Relaxed structures: Fr2NaTlCl6

The amount of Br in Fr2NaTlCl6 was varied, by putting it in place of one Cl atom in cells of 40 and 10 atoms. In each cell the atoms and the lattice relaxed.

Fr2NaTlCl6 (Fm-3m), relaxed in PBEsol (our DFT code):
{"group": "Fm-3m", "cell": {"a": 10.67}, "sites": [["Cl", "24e", 0, 0, 0.2574], ["Fr", "8c", 0.25, 0.25, 0.25], ["Na", "4a", 0, 0, 0], ["Tl", "4b", 0, 0, 0.5]]}

Fr2NaTlCl6 (Fm-3m), relaxed in AM05+SOC (VASP):
{"group": "Fm-3m", "cell": {"a": 10.838}, "sites": [["Cl", "24e", 0, 0, 0.2602], ["Fr", "8c", 0.25, 0.25, 0.25], ["Na", "4a", 0, 0, 0], ["Tl", "4b", 0, 0, 0.5]]}

Br substituting for Cl in Fr2NaTlCl6 (Fm-3m), 4.17% Br, relaxed in HSE06 (our DFT code):
{"group": "P4mm", "cell": {"a": 10.84, "c": 10.91}, "sites": [["Br", "1b", 0.5, 0.5, 0.7444], ["Cl", "1a", 0, 0, 0.2609], ["Cl", "1a", 0, 0, 0.7389], ["Cl", "1b", 0.5, 0.5, 0.2606], ["Cl", "2c", 0, 0.5, 0.2387], ["Cl", "2c", 0, 0.5, 0.7614], ["Cl", "4e", 0, 0.2393, 0.5], ["Cl", "4e", 0, 0.26, 0.9998], ["Cl", "4f", 0.2391, 0.5, 0.0006], ["Cl", "4f", 0.2594, 0.5, 0.4963], ["Fr", "4d", 0.2471, 0.2471, 0.7499], ["Fr", "4d", 0.2493, 0.2493, 0.2499], ["Na", "1a", 0, 0, 0.0004], ["Na", "1b", 0.5, 0.5, 0.0114], ["Na", "2c", 0, 0.5, 0.5001], ["Tl", "1a", 0, 0, 0.4995], ["Tl", "1b", 0.5, 0.5, 0.4972], ["Tl", "2c", 0, 0.5, 0.0003]]}

Br substituting for Cl in Fr2NaTlCl6 (Fm-3m), 4.17% Br, relaxed in PBEsol (our DFT code):
{"group": "P4mm", "cell": {"a": 10.675, "c": 10.742}, "sites": [["Br", "1b", 0.5, 0.5, 0.7477], ["Cl", "1a", 0, 0, 0.258], ["Cl", "1a", 0, 0, 0.7416], ["Cl", "1b", 0.5, 0.5, 0.2583], ["Cl", "2c", 0, 0.5, 0.2418], ["Cl", "2c", 0, 0.5, 0.7587], ["Cl", "4e", 0, 0.2423, 0.4998], ["Cl", "4e", 0, 0.2572, 0.9999], ["Cl", "4f", 0.2422, 0.5, 0.0002], ["Cl", "4f", 0.2566, 0.5, 0.4963], ["Fr", "4d", 0.248, 0.248, 0.7498], ["Fr", "4d", 0.2491, 0.2491, 0.2498], ["Na", "1a", 0, 0, 0], ["Na", "1b", 0.5, 0.5, 0.0121], ["Na", "2c", 0, 0.5, 0.5], ["Tl", "1a", 0, 0, 0.4997], ["Tl", "1b", 0.5, 0.5, 0.4975], ["Tl", "2c", 0, 0.5, 0.0004]]}

Br substituting for Cl in Fr2NaTlCl6 (Fm-3m), 4.17% Br, relaxed in r2SCAN (our DFT code):
{"group": "P4mm", "cell": {"a": 10.764, "c": 10.83}, "sites": [["Br", "1b", 0.5, 0.5, 0.747], ["Cl", "1a", 0, 0, 0.2583], ["Cl", "1a", 0, 0, 0.7413], ["Cl", "1b", 0.5, 0.5, 0.2587], ["Cl", "2c", 0, 0.5, 0.2413], ["Cl", "2c", 0, 0.5, 0.7589], ["Cl", "4e", 0, 0.2418, 0.4998], ["Cl", "4e", 0, 0.2576, 0.9999], ["Cl", "4f", 0.2417, 0.5, 0.0004], ["Cl", "4f", 0.2569, 0.5, 0.4966], ["Fr", "4d", 0.2476, 0.2476, 0.7498], ["Fr", "4d", 0.2492, 0.2492, 0.2498], ["Na", "1a", 0, 0, 0.0001], ["Na", "1b", 0.5, 0.5, 0.0116], ["Na", "2c", 0, 0.5, 0.5], ["Tl", "1a", 0, 0, 0.4995], ["Tl", "1b", 0.5, 0.5, 0.4975], ["Tl", "2c", 0, 0.5, 0.0003]]}

Br substituting for Cl in Fr2NaTlCl6 (Fm-3m), 16.7% Br, relaxed in HSE06 (our DFT code):
10
Lattice="0 5.4298 5.4298 5.5505 0 5.4298 5.5505 5.4298 0" pbc="T T T"
Fr 2.779 2.715 2.715
Cl 5.589 5.43 2.826
Cl 5.589 2.826 5.43
Br 2.862 5.43 5.43
Tl 5.579 5.43 5.43
Cl 8.188 5.43 5.43
Na 10.961 5.43 5.43
Cl 5.589 8.034 5.43
Cl 5.589 5.43 8.034
Fr 8.329 8.145 8.145

Br substituting for Cl in Fr2NaTlCl6 (Fm-3m), 16.7% Br, relaxed in PBEsol (our DFT code):
10
Lattice="0 5.3461 5.3461 5.466 0 5.3461 5.466 5.3461 0" pbc="T T T"
Fr 2.738 2.673 2.673
Cl 5.51 5.346 2.75
Cl 5.51 2.75 5.346
Br 2.781 5.346 5.346
Tl 5.489 5.346 5.346
Cl 8.085 5.346 5.346
Na 10.792 5.346 5.346
Cl 5.51 7.942 5.346
Cl 5.51 5.346 7.942
Fr 8.204 8.019 8.019

Br substituting for Cl in Fr2NaTlCl6 (Fm-3m), 16.7% Br, relaxed in r2SCAN (our DFT code):
10
Lattice="0 5.3938 5.3938 5.507 0 5.3938 5.507 5.3938 0" pbc="T T T"
Fr 2.759 2.697 2.697
Cl 5.545 5.394 2.78
Cl 5.545 2.78 5.394
Br 2.81 5.394 5.394
Tl 5.533 5.394 5.394
Cl 8.147 5.394 5.394
Na 10.882 5.394 5.394
Cl 5.545 8.008 5.394
Cl 5.545 5.394 8.008
Fr 8.266 8.091 8.091

Br substituting for Cl in Fr2NaTlCl6 (Fm-3m), 16.7% Br, relaxed in AM05+SOC (VASP):
10
Lattice="0 5.4284 5.4284 5.5553 0 5.4284 5.5553 5.4284 0" pbc="T T T"
Fr 2.778 2.714 2.714
Cl 5.599 5.428 2.822
Cl 5.599 2.822 5.428
Br 2.86 5.428 5.428
Tl 5.583 5.428 5.428
Cl 8.194 5.428 5.428
Na 10.967 5.428 5.428
Cl 5.599 8.035 5.428
Cl 5.599 5.428 8.035
Fr 8.333 8.143 8.143
